Relaxed structures: Fm-3m NiSi2(111) on Im-3m Fe(110)

6 cells of NiSi2(111) on 13 of Fe(110), with [01-1] along [1-1-5]; the film is strained by +3.4% and −3.4% in the plane and +0.3% along its normal. The learned potential PET-MAD placed the film on the substrate, for up to three pairs of terminations. DFT then relaxed up to 6 Å on each side of the interface, with the rest of the substrate held and the rest of the film rigid, and the same atoms of each slab alone.

The interface (78 Fe, 24 Ni and 48 Si atoms), relaxed in r2SCAN+rVV10:
150
Lattice="-5.7691 -4.6621 0 7.4174 -6.9932 0 0 0 35.84" pbc="T T F"
Fe 2.473 -10.49 6.505
Fe -0.824 -8.159 6.505
Fe 1.648 -8.159 6.505
Fe 4.121 -8.159 6.505
Fe -4.121 -5.828 6.505
Fe -1.648 -5.828 6.505
Fe 0.824 -5.828 6.505
Fe 3.297 -5.828 6.505
Fe 5.769 -5.828 6.505
Fe -2.472 -3.497 6.505
Fe 0 -3.497 6.505
Fe 2.473 -3.497 6.505
Fe -0.824 -1.165 6.505
Fe 0.824 -9.324 8.523
Fe 3.297 -9.324 8.523
Fe -2.473 -6.993 8.523
Fe 0 -6.993 8.523
Fe 2.473 -6.993 8.523
Fe 4.945 -6.993 8.523
Fe -3.297 -4.662 8.523
Fe -0.824 -4.662 8.523
Fe 1.648 -4.662 8.523
Fe 4.121 -4.662 8.523
Fe -1.648 -2.331 8.523
Fe 0.824 -2.331 8.523
Fe 0 0 8.523
Fe 2.473 -10.49 10.542
Fe -0.824 -8.159 10.542
Fe 1.648 -8.159 10.542
Fe 4.121 -8.159 10.542
Fe -4.121 -5.828 10.542
Fe -1.648 -5.828 10.542
Fe 0.824 -5.828 10.542
Fe 3.297 -5.828 10.542
Fe 5.769 -5.828 10.542
Fe -2.472 -3.497 10.542
Fe 0 -3.497 10.542
Fe 2.473 -3.497 10.542
Fe -0.824 -1.165 10.542
Fe 0.832 -9.326 12.55
Fe 0.004 -0.01 12.549
Fe 3.308 -9.321 12.563
Fe -2.467 -6.995 12.565
Fe 0.011 -6.982 12.562
Fe 2.48 -6.996 12.562
Fe 4.95 -7.007 12.564
Fe -3.282 -4.659 12.555
Fe -0.812 -4.663 12.579
Fe 1.657 -4.67 12.576
Fe 4.122 -4.675 12.551
Fe -1.638 -2.34 12.563
Fe 0.83 -2.348 12.567
Fe -0.81 -8.16 14.527
Fe -4.103 -5.838 14.544
Fe 2.486 -10.492 14.555
Fe 1.674 -8.164 14.575
Fe 4.138 -8.167 14.614
Fe 3.298 -5.865 14.588
Fe 5.781 -5.857 14.561
Fe -1.628 -5.835 14.618
Fe 0.854 -5.815 14.62
Fe -2.437 -3.487 14.586
Fe 0.011 -3.522 14.633
Fe 2.493 -3.516 14.613
Fe -0.809 -1.191 14.584
Fe -0.01 -7.085 16.503
Fe -3.274 -4.658 16.486
Fe 4.197 -4.656 16.466
Fe 0.901 -2.296 16.518
Fe 3.269 -9.42 16.606
Fe 0.831 -9.322 16.564
Fe 5.005 -6.981 16.649
Fe 0.023 -0.022 16.578
Fe 2.503 -7.053 16.712
Fe -2.478 -7.003 16.731
Fe -1.616 -2.339 16.723
Fe -0.796 -4.725 16.785
Fe 1.722 -4.691 16.768
Si 1.313 -10.507 18.544
Si 4.106 -8.262 18.461
Si 0.105 -2.984 18.521
Si 0.787 -6.624 18.576
Si -2.615 -5.206 18.585
Si 3.593 -4.29 18.6
Ni -1.105 -1.017 19.16
Ni -0.002 -8.742 19.28
Ni 2.925 -6.417 19.316
Ni -3.955 -3.357 19.302
Ni 2.269 -2.582 19.307
Ni -0.538 -4.935 19.467
Si 2.172 -8.518 20.04
Si 5.078 -6.202 20.029
Si -4.728 -5.423 20.01
Si -1.301 -6.994 20.078
Si 1.618 -4.659 20.117
Si -1.823 -3.083 20.07
Si -1.039 -1.027 21.52
Si 0.061 -8.789 21.586
Si 2.965 -6.457 21.605
Si -3.923 -3.36 21.59
Si 2.375 -2.578 21.603
Si -0.483 -4.918 21.696
Ni 2.22 -8.537 22.384
Ni -1.236 -7.011 22.413
Ni 5.123 -6.217 22.378
Ni -4.665 -5.434 22.383
Ni 1.683 -4.664 22.431
Ni -1.766 -3.083 22.406
Si 1.496 -10.621 23.178
Si 4.377 -8.285 23.178
Si 0.933 -6.745 23.175
Si -2.511 -5.18 23.172
Si 3.834 -4.422 23.187
Si 0.39 -2.848 23.185
Si 2.283 -8.561 24.728
Si -1.152 -7.007 24.728
Si 5.167 -6.23 24.728
Si -4.585 -5.453 24.728
Si 1.733 -4.676 24.728
Si -1.701 -3.121 24.728
Ni 1.544 -10.641 25.487
Ni 4.429 -8.31 25.487
Ni 0.995 -6.756 25.487
Ni -2.439 -5.202 25.487
Ni 3.879 -4.425 25.487
Ni 0.445 -2.871 25.487
Si 0.252 -8.838 26.289
Si 3.136 -6.506 26.289
Si -0.298 -4.952 26.289
Si -3.732 -3.398 26.289
Si 2.587 -2.621 26.289
Si -0.847 -1.067 26.289
Si 1.521 -10.628 27.847
Si 4.406 -8.297 27.847
Si 0.972 -6.743 27.847
Si -2.462 -5.189 27.847
Si 3.856 -4.412 27.847
Si 0.423 -2.858 27.847
Ni 0.234 -8.824 28.574
Ni 3.119 -6.493 28.574
Ni -0.315 -4.939 28.574
Ni -3.749 -3.385 28.574
Ni 2.569 -2.608 28.574
Ni -0.865 -1.054 28.574
Si 2.376 -8.576 29.339
Si -1.058 -7.022 29.339
Si 5.26 -6.245 29.339
Si -4.492 -5.468 29.339
Si 1.826 -4.691 29.339
Si -1.608 -3.137 29.339

The strained slab of Fm-3m NiSi2(111) alone (24 Ni and 48 Si atoms), relaxed in r2SCAN+rVV10:
72
Lattice="-5.7691 -4.6621 0 7.4174 -6.9932 0 0 0 24" pbc="T T F"
Si 1.309 -10.609 6.659
Si 4.194 -8.278 6.659
Si 0.76 -6.724 6.659
Si -2.674 -5.17 6.659
Si 3.644 -4.393 6.659
Si 0.21 -2.839 6.659
Ni 0.008 -8.8 7.372
Ni 2.893 -6.469 7.372
Ni -0.541 -4.915 7.372
Ni -3.975 -3.361 7.372
Ni 2.343 -2.584 7.372
Ni -1.091 -1.03 7.372
Si 2.155 -8.549 8.09
Si -1.279 -6.995 8.09
Si 5.04 -6.218 8.09
Si -4.713 -5.441 8.09
Si 1.606 -4.664 8.09
Si -1.828 -3.11 8.09
Si 0.02 -8.792 9.651
Si 2.905 -6.461 9.651
Si -0.529 -4.907 9.651
Si -3.963 -3.353 9.651
Si 2.355 -2.576 9.651
Si -1.079 -1.022 9.651
Ni 2.167 -8.537 10.442
Ni -1.267 -6.983 10.442
Ni 5.052 -6.206 10.442
Ni -4.701 -5.429 10.442
Ni 1.618 -4.652 10.442
Ni -1.816 -3.098 10.442
Si 1.435 -10.616 11.229
Si 4.319 -8.285 11.229
Si 0.885 -6.731 11.229
Si -2.549 -5.177 11.229
Si 3.77 -4.4 11.229
Si 0.336 -2.846 11.229
Si 2.206 -8.551 12.773
Si -1.228 -6.997 12.773
Si 5.09 -6.22 12.773
Si -4.662 -5.443 12.773
Si 1.656 -4.666 12.773
Si -1.778 -3.112 12.773
Ni 1.467 -10.632 13.532
Ni 4.352 -8.301 13.532
Ni 0.918 -6.747 13.532
Ni -2.516 -5.192 13.532
Ni 3.802 -4.415 13.532
Ni 0.368 -2.861 13.532
Si 0.175 -8.828 14.334
Si 3.059 -6.497 14.334
Si -0.374 -4.943 14.334
Si -3.808 -3.389 14.334
Si 2.51 -2.612 14.334
Si -0.924 -1.057 14.334
Si 1.444 -10.619 15.892
Si 4.329 -8.288 15.892
Si 0.895 -6.733 15.892
Si -2.539 -5.179 15.892
Si 3.779 -4.402 15.892
Si 0.346 -2.848 15.892
Ni 0.157 -8.814 16.619
Ni 3.042 -6.483 16.619
Ni -0.392 -4.929 16.619
Ni -3.826 -3.375 16.619
Ni 2.492 -2.598 16.619
Ni -0.942 -1.044 16.619
Si 2.299 -8.567 17.384
Si -1.135 -7.013 17.384
Si 5.183 -6.236 17.384
Si -4.569 -5.458 17.384
Si 1.749 -4.681 17.384
Si -1.685 -3.127 17.384
